Relaxed structures: I-42d MgGeAs2(100) on Fm-3m Li2Se(110)

2 cells of MgGeAs2(100) on 5 of Li2Se(110), with [010] along [001]; the film is strained by +0.2% and −4.9% in the plane and +2.6% along its normal. The learned potential PET-MAD placed the film on the substrate, for up to three pairs of terminations. DFT then relaxed up to 6 Å on each side of the interface, with the rest of the substrate held and the rest of the film rigid, and the same atoms of each slab alone.

The interface (64 As, 32 Ge, 90 Li, 32 Mg and 45 Se atoms), relaxed in r2SCAN+rVV10:
263
Lattice="0 5.9539 0 -21.0503 0 0 0 0 56" pbc="T T F"
Se -21.047 5.953 6.658
Se -16.837 5.953 6.658
Se -12.627 5.953 6.658
Se -8.416 5.953 6.658
Se -4.207 5.953 6.658
Li -18.943 1.322 6.763
Li -14.733 1.322 6.763
Li -10.523 1.322 6.763
Li -6.313 1.322 6.763
Li -2.103 1.322 6.763
Li -18.941 4.629 6.756
Li -14.731 4.629 6.756
Li -10.521 4.629 6.756
Li -6.311 4.629 6.756
Li -2.101 4.629 6.756
Li -16.841 1.465 8.741
Li -12.631 1.465 8.741
Li -8.421 1.465 8.741
Li -4.211 1.465 8.741
Li 0 1.465 8.741
Se -18.942 2.977 8.702
Se -14.732 2.977 8.702
Se -10.522 2.977 8.702
Se -6.312 2.977 8.702
Se -2.102 2.977 8.702
Li -16.84 4.489 8.745
Li -12.63 4.489 8.745
Li -8.42 4.489 8.745
Li -4.21 4.489 8.745
Li 0 4.489 8.745
Li -18.945 1.487 10.838
Li -14.735 1.487 10.838
Li -10.525 1.487 10.838
Li -6.315 1.487 10.838
Li -2.105 1.487 10.838
Li -18.942 4.47 10.838
Li -14.732 4.47 10.838
Li -10.521 4.47 10.838
Li -6.311 4.47 10.838
Li -2.101 4.47 10.838
Se -16.839 0 10.854
Se -12.629 0 10.854
Se -8.419 0 10.854
Se -4.209 0 10.854
Se 0.001 0 10.854
Li -16.84 1.489 12.932
Li -12.63 1.489 12.932
Li -8.42 1.489 12.932
Li -4.21 1.489 12.932
Li 0 1.489 12.932
Se -18.945 2.977 12.932
Se -14.735 2.977 12.932
Se -10.525 2.977 12.932
Se -6.315 2.977 12.932
Se -2.105 2.977 12.932
Li -16.84 4.465 12.932
Li -12.63 4.465 12.932
Li -8.42 4.465 12.932
Li -4.21 4.465 12.932
Li 0 4.465 12.932
Se -16.84 0 15.037
Se -12.63 0 15.037
Se -8.42 0 15.037
Se -4.21 0 15.037
Se 0 0 15.037
Li -18.945 1.489 15.037
Li -14.735 1.489 15.037
Li -10.525 1.489 15.037
Li -6.315 1.489 15.037
Li -2.105 1.489 15.037
Li -18.945 4.465 15.037
Li -14.735 4.465 15.037
Li -10.525 4.465 15.037
Li -6.315 4.465 15.037
Li -2.105 4.465 15.037
Li -16.84 1.489 17.143
Li -12.63 1.489 17.143
Li -8.42 1.489 17.143
Li -4.21 1.489 17.143
Li 0 1.489 17.143
Se -18.945 2.977 17.143
Se -14.735 2.977 17.143
Se -10.525 2.977 17.143
Se -6.315 2.977 17.143
Se -2.105 2.977 17.143
Li -16.84 4.465 17.143
Li -12.63 4.465 17.143
Li -8.42 4.465 17.143
Li -4.21 4.465 17.143
Li 0 4.465 17.143
Se -4.217 -0.001 19.154
Se -0.004 0.03 19.217
Li -6.312 1.46 19.221
Li -2.121 1.498 19.226
Li -18.964 4.492 19.242
Li -6.306 4.453 19.231
Li -2.124 4.489 19.206
Se -16.847 0.02 19.268
Li -18.963 1.517 19.251
Li -14.74 1.488 19.268
Li -10.519 1.47 19.283
Li -10.522 4.44 19.283
Li -14.74 4.467 19.265
Se -12.628 5.942 19.255
Se -8.431 5.928 19.256
Li -4.203 1.467 21.235
Li -4.22 4.478 21.222
Li -8.367 1.468 21.336
Li -0.067 1.593 21.294
Se -6.297 2.916 21.325
Se -2.146 3.017 21.32
Li -8.373 4.321 21.277
Li -12.599 4.405 21.333
Li -16.848 4.472 21.333
Li -0.13 4.513 21.271
Li -12.628 1.498 21.353
Li -16.905 1.561 21.362
Se -18.988 3.031 21.378
Se -14.752 2.963 21.416
Se -10.495 2.906 21.506
Li -19.107 4.853 23.002
Se -4.216 0.001 23.182
Se -0.142 0.167 23.291
Li -6.09 4.465 23.335
Li -14.831 4.581 23.336
Li -2.201 4.603 23.324
Se -8.306 5.781 23.312
Se -12.594 5.944 23.311
Se -16.88 0.11 23.462
Li -2.376 1.563 23.527
Li -6.062 1.571 23.591
Li -10.548 4.438 23.6
Li -14.695 1.652 23.82
Li -10.353 1.338 23.894
Li -19.126 1.722 23.898
Ge -18 4.714 25.36
Mg -13.115 5.407 25.702
Ge -7.635 5.388 25.66
Mg -0.891 0.241 25.772
As -15.362 3.74 25.855
As -5.933 3.853 25.905
As -3.111 1.511 26.2
As -18.754 0.784 26.475
As -8.916 1.239 26.474
As -14.222 1.673 26.628
As -0.205 3.855 26.629
As -11.075 4.085 26.605
Mg -4.379 5.594 27.641
Mg -17.369 2.634 27.741
Ge -1.839 2.585 27.941
Ge -12.51 2.702 28.023
Mg -7.151 2.657 27.963
Mg -15.361 5.52 27.976
Ge -20.175 5.527 28.079
Ge -9.938 5.676 28.073
As -0.509 1.098 29.364
As -11.238 1.216 29.404
As -3.194 3.984 29.431
As -18.773 4.148 29.447
As -13.8 4.078 29.515
As -8.5 4.306 29.473
As -5.766 1.084 29.577
As -16.399 1.179 29.676
Mg -20.295 2.626 31.006
Ge -15.019 2.623 31.007
Mg -9.77 2.626 31.006
Ge -4.494 2.623 31.007
Ge -17.66 5.601 31.004
Mg -12.383 5.603 31.004
Ge -7.135 5.601 31.004
Mg -1.858 5.603 31.004
As -16.338 4.115 32.365
As -5.813 4.115 32.365
As -18.972 0.989 32.531
As -8.447 0.989 32.531
As -13.706 1.281 32.53
As -3.181 1.281 32.53
As -11.077 4.114 32.695
As -0.551 4.114 32.695
Mg -17.646 2.626 34.055
Ge -12.397 2.624 34.054
Mg -7.12 2.626 34.055
Ge -1.872 2.624 34.054
Ge -20.282 5.6 34.057
Mg -15.033 5.603 34.056
Ge -9.757 5.6 34.057
Mg -4.508 5.603 34.056
As -11.076 1.138 35.415
As -0.551 1.138 35.415
As -13.709 3.966 35.581
As -3.184 3.966 35.581
As -18.969 4.258 35.58
As -8.444 4.258 35.58
As -16.339 1.137 35.745
As -5.814 1.137 35.745
Mg -20.295 2.626 37.106
Ge -15.019 2.623 37.107
Mg -9.77 2.626 37.106
Ge -4.494 2.623 37.107
Ge -17.66 5.601 37.104
Mg -12.383 5.603 37.105
Ge -7.135 5.601 37.104
Mg -1.858 5.603 37.105
As -16.338 4.115 38.465
As -5.813 4.115 38.465
As -18.972 0.989 38.631
As -8.447 0.989 38.631
As -13.706 1.281 38.63
As -3.181 1.281 38.63
As -11.077 4.114 38.795
As -0.551 4.114 38.795
Mg -17.646 2.626 40.155
Ge -12.397 2.624 40.154
Mg -7.12 2.626 40.155
Ge -1.872 2.624 40.154
Ge -20.282 5.6 40.157
Mg -15.033 5.603 40.157
Ge -9.757 5.6 40.157
Mg -4.508 5.603 40.157
As -11.076 1.138 41.515
As -0.551 1.138 41.515
As -13.709 3.966 41.681
As -3.184 3.966 41.681
As -18.969 4.258 41.68
As -8.444 4.258 41.68
As -16.339 1.137 41.846
As -5.814 1.137 41.846
Mg -20.295 2.626 43.207
Ge -15.019 2.623 43.207
Mg -9.77 2.626 43.207
Ge -4.494 2.623 43.207
Ge -17.66 5.601 43.205
Mg -12.383 5.603 43.205
Ge -7.135 5.601 43.205
Mg -1.858 5.603 43.205
As -16.326 4.128 44.578
As -5.801 4.128 44.578
As -13.772 1.194 44.656
As -3.247 1.194 44.656
As -18.956 1.036 44.772
As -8.431 1.036 44.772
As -11.065 4.102 44.931
As -0.54 4.102 44.931
Ge -12.498 2.559 46.129
Ge -1.973 2.559 46.129
Mg -17.675 2.784 46.348
Mg -7.15 2.784 46.348
Ge -20.235 5.606 46.329
Ge -9.71 5.606 46.329
Mg -15.13 5.68 46.361
Mg -4.605 5.68 46.361
As -11.432 0.945 47.666
As -0.907 0.945 47.666
As -14.061 3.572 47.739
As -3.536 3.572 47.739
Mg -20.521 3.014 47.879
Mg -9.995 3.014 47.879
As -18.667 4.663 47.919
As -8.142 4.663 47.919
As -15.759 1.744 47.955
As -5.233 1.744 47.955
Ge -13.847 1.713 49.389
Ge -3.322 1.713 49.389

The strained slab of I-42d MgGeAs2(100) alone (64 As, 32 Ge and 32 Mg atoms), relaxed in r2SCAN+rVV10:
128
Lattice="0 5.9539 0 -21.0503 0 0 0 0 38.4" pbc="T T F"
Ge -18.991 4.621 7.004
Ge -8.465 4.619 7.005
Mg -12.319 5.784 8.082
Mg -1.794 5.783 8.081
As -16.96 4.743 8.297
As -6.434 4.742 8.297
As -13.999 1.618 8.398
As -3.473 1.617 8.398
As -18.65 0.589 8.577
As -8.124 0.587 8.578
As -10.773 3.891 8.688
As -0.247 3.891 8.688
Ge -12.453 2.532 10.015
Ge -1.927 2.531 10.014
Mg -17.557 2.737 9.951
Mg -7.032 2.736 9.951
Mg -15.066 5.739 10.002
Mg -4.54 5.738 10.002
Ge -20.24 5.537 10.183
Ge -9.716 5.537 10.183
As -11.088 1.117 11.437
As -0.563 1.117 11.437
As -13.745 3.986 11.521
As -3.219 3.985 11.521
As -18.943 4.176 11.648
As -8.418 4.176 11.647
As -16.391 1.166 11.741
As -5.865 1.165 11.741
Mg -20.319 2.622 13.111
Ge -15.043 2.62 13.111
Mg -9.794 2.622 13.111
Ge -4.518 2.62 13.111
Ge -17.684 5.597 13.109
Mg -12.407 5.599 13.109
Ge -7.159 5.597 13.109
Mg -1.882 5.599 13.109
As -16.362 4.111 14.469
As -5.837 4.111 14.469
As -18.996 0.985 14.635
As -8.47 0.985 14.635
As -13.73 1.277 14.634
As -3.205 1.277 14.634
As -11.101 4.11 14.8
As -0.575 4.11 14.8
Mg -17.669 2.622 16.159
Ge -12.421 2.62 16.159
Mg -7.144 2.622 16.159
Ge -1.896 2.62 16.159
Ge -20.306 5.596 16.161
Mg -15.057 5.599 16.161
Ge -9.781 5.596 16.161
Mg -4.532 5.599 16.161
As -11.1 1.134 17.519
As -0.575 1.134 17.519
As -13.733 3.962 17.685
As -3.208 3.962 17.685
As -18.993 4.254 17.684
As -8.467 4.254 17.684
As -16.363 1.133 17.85
As -5.838 1.133 17.85
Mg -20.319 2.622 19.211
Ge -15.043 2.62 19.212
Mg -9.794 2.622 19.211
Ge -4.518 2.62 19.212
Ge -17.684 5.597 19.209
Mg -12.407 5.599 19.209
Ge -7.159 5.597 19.209
Mg -1.882 5.599 19.209
As -16.362 4.111 20.569
As -5.837 4.111 20.569
As -18.996 0.985 20.735
As -8.47 0.985 20.735
As -13.73 1.277 20.734
As -3.205 1.277 20.734
As -11.101 4.11 20.9
As -0.575 4.11 20.9
Mg -17.669 2.622 22.259
Ge -12.421 2.62 22.259
Mg -7.144 2.622 22.259
Ge -1.896 2.62 22.259
Ge -20.306 5.596 22.262
Mg -15.057 5.599 22.261
Ge -9.781 5.596 22.262
Mg -4.532 5.599 22.261
As -11.1 1.134 23.619
As -0.575 1.134 23.619
As -13.733 3.962 23.785
As -3.208 3.962 23.785
As -18.993 4.254 23.785
As -8.467 4.254 23.785
As -16.363 1.133 23.95
As -5.838 1.133 23.95
Mg -20.319 2.622 25.311
Ge -15.043 2.62 25.312
Mg -9.794 2.622 25.311
Ge -4.518 2.62 25.312
Ge -17.684 5.597 25.309
Mg -12.407 5.599 25.309
Ge -7.159 5.597 25.309
Mg -1.882 5.599 25.309
As -16.35 4.124 26.682
As -5.825 4.124 26.682
As -13.796 1.19 26.76
As -3.27 1.19 26.76
As -18.98 1.032 26.876
As -8.454 1.032 26.876
As -11.089 4.098 27.036
As -0.564 4.098 27.036
Ge -12.522 2.555 28.234
Ge -1.997 2.555 28.234
Ge -20.259 5.603 28.433
Ge -9.734 5.603 28.433
Mg -17.699 2.78 28.452
Mg -7.174 2.78 28.452
Mg -15.154 5.676 28.465
Mg -4.629 5.676 28.465
As -11.456 0.941 29.771
As -0.931 0.941 29.771
As -14.085 3.568 29.843
As -3.559 3.568 29.843
Mg -20.544 3.01 29.983
Mg -10.019 3.01 29.983
As -18.691 4.659 30.023
As -8.166 4.659 30.023
As -15.782 1.74 30.059
As -5.257 1.74 30.059
Ge -13.871 1.709 31.494
Ge -3.346 1.709 31.494

The interface (64 As, 32 Ge, 90 Li, 32 Mg and 45 Se atoms), relaxed in r2SCAN+rVV10:
263
Lattice="0 5.9539 0 -21.0503 0 0 0 0 56" pbc="T T F"
Se -21.047 5.953 6.526
Se -16.837 5.953 6.526
Se -12.627 5.953 6.526
Se -8.416 5.953 6.526
Se -4.207 5.953 6.526
Li -18.943 1.322 6.63
Li -14.733 1.322 6.63
Li -10.523 1.322 6.63
Li -6.313 1.322 6.63
Li -2.103 1.322 6.63
Li -18.941 4.629 6.624
Li -14.731 4.629 6.624
Li -10.521 4.629 6.624
Li -6.311 4.629 6.624
Li -2.101 4.629 6.624
Li -16.841 1.465 8.609
Li -12.631 1.465 8.609
Li -8.421 1.465 8.609
Li -4.211 1.465 8.609
Li 0 1.465 8.609
Se -18.942 2.977 8.569
Se -14.732 2.977 8.569
Se -10.522 2.977 8.569
Se -6.312 2.977 8.569
Se -2.102 2.977 8.569
Li -16.84 4.489 8.612
Li -12.63 4.489 8.612
Li -8.42 4.489 8.612
Li -4.21 4.489 8.612
Li 0 4.489 8.612
Se -16.839 0 10.722
Se -12.629 0 10.722
Se -8.419 0 10.722
Se -4.209 0 10.722
Se 0.001 0 10.722
Li -18.945 1.487 10.706
Li -14.735 1.487 10.706
Li -10.525 1.487 10.706
Li -6.315 1.487 10.706
Li -2.105 1.487 10.706
Li -18.942 4.47 10.706
Li -14.732 4.47 10.706
Li -10.521 4.47 10.706
Li -6.311 4.47 10.706
Li -2.101 4.47 10.706
Li -16.84 1.489 12.8
Li -12.63 1.489 12.8
Li -8.42 1.489 12.8
Li -4.21 1.489 12.8
Li 0 1.489 12.8
Se -18.945 2.977 12.8
Se -14.735 2.977 12.8
Se -10.525 2.977 12.8
Se -6.315 2.977 12.8
Se -2.105 2.977 12.8
Li -16.84 4.465 12.8
Li -12.63 4.465 12.8
Li -8.42 4.465 12.8
Li -4.21 4.465 12.8
Li 0 4.465 12.8
Se -16.84 0 14.905
Se -12.63 0 14.905
Se -8.42 0 14.905
Se -4.21 0 14.905
Se 0 0 14.905
Li -18.945 1.489 14.905
Li -14.735 1.489 14.905
Li -10.525 1.489 14.905
Li -6.315 1.489 14.905
Li -2.105 1.489 14.905
Li -18.945 4.465 14.905
Li -14.735 4.465 14.905
Li -10.525 4.465 14.905
Li -6.315 4.465 14.905
Li -2.105 4.465 14.905
Li -16.84 1.489 17.01
Li -12.63 1.489 17.01
Li -8.42 1.489 17.01
Li -4.21 1.489 17.01
Li 0 1.489 17.01
Se -18.945 2.977 17.01
Se -14.735 2.977 17.01
Se -10.525 2.977 17.01
Se -6.315 2.977 17.01
Se -2.105 2.977 17.01
Li -16.84 4.465 17.01
Li -12.63 4.465 17.01
Li -8.42 4.465 17.01
Li -4.21 4.465 17.01
Li 0 4.465 17.01
Se -16.866 0.023 19.041
Se -12.621 0 19.082
Li -18.969 1.514 19.132
Li -14.741 1.489 19.081
Li -10.525 1.479 19.119
Li -6.33 1.476 19.119
Li -2.077 1.482 19.13
Li -18.956 4.488 19.124
Li -14.744 4.489 19.074
Li -10.54 4.462 19.116
Li -6.327 4.459 19.121
Li -2.072 4.463 19.125
Se -4.203 5.942 19.055
Se 0.002 0.012 19.19
Se -8.427 5.945 19.173
Li -4.184 1.453 21.138
Li -16.879 1.598 21.09
Se -14.75 3.005 21.117
Li -4.176 4.364 21.092
Li -16.849 4.547 21.145
Li -12.686 1.446 21.189
Se -6.34 2.951 21.247
Li -8.45 4.428 21.244
Li -12.677 4.451 21.193
Li -8.413 1.483 21.327
Se -2.037 2.949 21.282
Se -18.99 3.049 21.302
Se -10.529 2.958 21.254
Li -21.047 4.476 21.292
Li -20.998 1.498 21.354
Se -16.901 0.167 23.04
Se -4.132 5.834 23.004
Li -10.693 1.322 23.133
Li -14.76 1.363 23.05
Li -6.297 4.649 23.139
Li -14.863 4.503 23.236
Li -10.594 4.557 23.205
Li -2.236 1.391 23.332
Li -18.816 4.672 23.283
Se -12.66 5.849 23.268
Li -6.066 1.517 23.435
Li -2.169 4.472 23.355
Li -18.807 1.585 23.452
Se -8.536 0.08 23.584
Se -21.017 0.058 23.783
As -4.188 2.32 25.141
As -14.5 2.145 25.373
As -16.184 3.906 25.406
As -5.794 4.132 25.526
Mg -8.999 0.586 26.205
Mg -20.14 0.455 26.279
Ge -18.112 2.614 26.503
Ge -15.377 0.176 26.697
Ge -4.845 0.356 26.72
Ge -7.46 2.76 26.745
Mg -2.353 2.956 26.863
Mg -12.68 3.064 26.891
As -19.151 4.457 27.791
As -8.662 4.53 27.887
As -3.228 5.02 27.993
As -10.961 1.595 28.096
As -13.822 4.934 28.12
As -16.724 1.541 28.172
As -0.569 1.672 28.157
As -6.04 1.638 28.346
Mg -15.244 3.206 29.532
Ge -20.41 3.289 29.506
Ge -9.919 3.262 29.527
Mg -18.056 0.005 29.632
Ge -12.465 0.304 29.556
Ge -1.953 0.301 29.587
Mg -4.573 3.35 29.577
Mg -7.493 0.055 29.657
As -11.196 4.758 30.92
As -0.671 4.758 30.92
As -13.829 1.632 31.085
As -3.304 1.632 31.085
As -19.089 1.925 31.085
As -8.564 1.925 31.085
As -16.459 4.757 31.25
As -5.934 4.757 31.25
Mg -20.416 0.292 32.611
Ge -15.139 0.29 32.612
Mg -9.89 0.292 32.611
Ge -4.614 0.29 32.612
Ge -17.78 3.268 32.609
Mg -12.503 3.269 32.609
Ge -7.255 3.268 32.609
Mg -1.978 3.269 32.609
As -16.458 1.781 33.97
As -5.933 1.781 33.97
As -19.092 4.609 34.136
As -8.567 4.609 34.136
As -13.826 4.902 34.135
As -3.301 4.902 34.135
As -11.197 1.78 34.3
As -0.672 1.78 34.3
Mg -17.766 0.292 35.659
Ge -12.518 0.291 35.659
Mg -7.241 0.292 35.659
Ge -1.992 0.291 35.659
Ge -20.402 3.267 35.662
Mg -15.153 3.27 35.661
Ge -9.877 3.267 35.662
Mg -4.628 3.27 35.661
As -11.196 4.758 37.02
As -0.671 4.758 37.02
As -13.829 1.632 37.186
As -3.304 1.632 37.186
As -19.089 1.925 37.185
As -8.564 1.925 37.185
As -16.459 4.757 37.35
As -5.934 4.757 37.35
Mg -20.416 0.292 38.711
Ge -15.139 0.29 38.712
Mg -9.89 0.292 38.711
Ge -4.614 0.29 38.712
Ge -17.78 3.268 38.709
Mg -12.503 3.269 38.709
Ge -7.255 3.268 38.709
Mg -1.978 3.269 38.709
As -16.458 1.781 40.07
As -5.933 1.781 40.07
As -19.092 4.609 40.236
As -8.567 4.609 40.236
As -13.826 4.902 40.235
As -3.301 4.902 40.235
As -11.197 1.78 40.4
As -0.672 1.78 40.4
Mg -17.766 0.292 41.76
Ge -12.518 0.291 41.759
Mg -7.241 0.292 41.76
Ge -1.992 0.291 41.759
Ge -20.402 3.267 41.762
Mg -15.153 3.27 41.761
Ge -9.877 3.267 41.762
Mg -4.628 3.27 41.761
As -11.196 4.758 43.12
As -0.671 4.758 43.12
As -13.829 1.632 43.286
As -3.304 1.632 43.286
As -19.089 1.925 43.285
As -8.564 1.925 43.285
As -16.459 4.757 43.45
As -5.934 4.757 43.45
Mg -12.61 3.417 44.706
Mg -2.085 3.417 44.706
Ge -15.139 0.246 44.839
Ge -4.614 0.246 44.839
Ge -17.774 3.286 44.813
Ge -7.249 3.286 44.813
Mg -20.419 0.265 44.864
Mg -9.894 0.265 44.864
As -16.437 1.784 46.203
As -5.912 1.784 46.203
As -11.32 1.953 46.31
As -0.795 1.953 46.31
As -19.048 4.509 46.446
As -8.523 4.509 46.446
As -13.742 5.025 46.437
As -3.217 5.025 46.437
Mg -14.322 2.717 47.397
Mg -3.797 2.717 47.397
Mg -18.279 0.658 47.656
Mg -7.754 0.658 47.656
Ge -12.667 0.713 47.929
Ge -2.142 0.713 47.929
Ge -20.631 3.318 47.901
Ge -10.106 3.318 47.901
As -10.976 5.477 49.298
As -0.451 5.477 49.298
As -19.917 1.435 49.499
As -9.392 1.435 49.499

The strained slab of I-42d MgGeAs2(100) alone (64 As, 32 Ge and 32 Mg atoms), relaxed in r2SCAN+rVV10:
128
Lattice="0 5.9539 0 -21.0503 0 0 0 0 38.4" pbc="T T F"
As -14.675 2.146 6.915
As -4.15 2.148 6.915
As -16.236 4.075 7.117
As -5.711 4.077 7.118
Ge -17.986 2.87 8.441
Ge -7.462 2.87 8.44
Ge -15.379 0.268 8.509
Ge -4.854 0.27 8.508
Mg -13.025 2.941 8.728
Mg -2.5 2.943 8.729
Mg -19.612 0.839 8.96
Mg -9.086 0.839 8.961
As -19.048 4.503 9.966
As -8.522 4.503 9.967
As -13.852 4.986 9.991
As -3.328 4.987 9.991
As -16.654 1.626 10.059
As -6.13 1.627 10.058
As -11.204 1.768 10.173
As -0.679 1.769 10.173
Ge -20.446 3.31 11.549
Mg -15.224 3.271 11.529
Ge -9.921 3.31 11.549
Mg -4.7 3.27 11.529
Ge -12.537 0.276 11.572
Ge -2.011 0.276 11.572
Mg -17.908 0.144 11.679
Mg -7.383 0.144 11.679
As -11.223 4.768 12.936
As -0.698 4.768 12.936
As -13.856 1.642 13.102
As -3.331 1.642 13.102
As -19.116 1.935 13.101
As -8.591 1.935 13.101
As -16.486 4.767 13.266
As -5.961 4.767 13.266
Mg -20.442 0.303 14.627
Ge -15.166 0.3 14.628
Mg -9.917 0.303 14.627
Ge -4.641 0.3 14.628
Ge -17.807 3.278 14.626
Mg -12.53 3.28 14.626
Ge -7.282 3.278 14.626
Mg -2.005 3.28 14.626
As -16.485 1.791 15.986
As -5.96 1.791 15.986
As -19.119 4.619 16.152
As -8.594 4.619 16.152
As -13.853 4.912 16.151
As -3.328 4.912 16.151
As -11.224 1.79 16.317
As -0.699 1.79 16.317
Mg -17.793 0.302 17.676
Ge -12.544 0.301 17.676
Mg -7.268 0.302 17.676
Ge -2.019 0.301 17.676
Ge -20.429 3.277 17.678
Mg -15.18 3.28 17.678
Ge -9.904 3.277 17.678
Mg -4.655 3.28 17.678
As -11.223 4.768 19.036
As -0.698 4.768 19.036
As -13.856 1.642 19.202
As -3.331 1.642 19.202
As -19.116 1.935 19.201
As -8.591 1.935 19.201
As -16.486 4.767 19.367
As -5.961 4.767 19.367
Mg -20.442 0.303 20.728
Ge -15.166 0.3 20.729
Mg -9.917 0.303 20.728
Ge -4.641 0.3 20.729
Ge -17.807 3.278 20.726
Mg -12.53 3.28 20.726
Ge -7.282 3.278 20.726
Mg -2.005 3.28 20.726
As -16.485 1.791 22.086
As -5.96 1.791 22.086
As -19.119 4.619 22.252
As -8.594 4.619 22.252
As -13.853 4.912 22.251
As -3.328 4.912 22.251
As -11.224 1.79 22.417
As -0.699 1.79 22.417
Mg -17.793 0.302 23.776
Ge -12.544 0.301 23.776
Mg -7.268 0.302 23.776
Ge -2.019 0.301 23.776
Ge -20.429 3.277 23.779
Mg -15.18 3.28 23.778
Ge -9.904 3.277 23.779
Mg -4.655 3.28 23.778
As -11.223 4.768 25.137
As -0.698 4.768 25.137
As -13.856 1.642 25.302
As -3.331 1.642 25.302
As -19.116 1.935 25.302
As -8.591 1.935 25.302
As -16.486 4.767 25.467
As -5.961 4.767 25.467
Mg -12.637 3.427 26.722
Mg -2.112 3.427 26.722
Ge -17.801 3.296 26.83
Ge -7.276 3.296 26.83
Mg -20.446 0.275 26.881
Ge -15.166 0.256 26.855
Mg -9.921 0.275 26.881
Ge -4.641 0.256 26.855
As -16.464 1.794 28.22
As -5.939 1.794 28.22
As -11.347 1.964 28.327
As -0.822 1.964 28.327
As -19.075 4.519 28.463
As -8.55 4.519 28.463
As -13.769 5.035 28.453
As -3.244 5.035 28.453
Mg -14.349 2.727 29.413
Mg -3.824 2.727 29.413
Mg -18.306 0.668 29.673
Mg -7.781 0.668 29.673
Ge -12.694 0.723 29.945
Ge -2.168 0.723 29.945
Ge -20.658 3.328 29.917
Ge -10.133 3.328 29.917
As -11.003 5.487 31.314
As -0.478 5.487 31.314
As -19.944 1.445 31.515
As -9.419 1.445 31.515
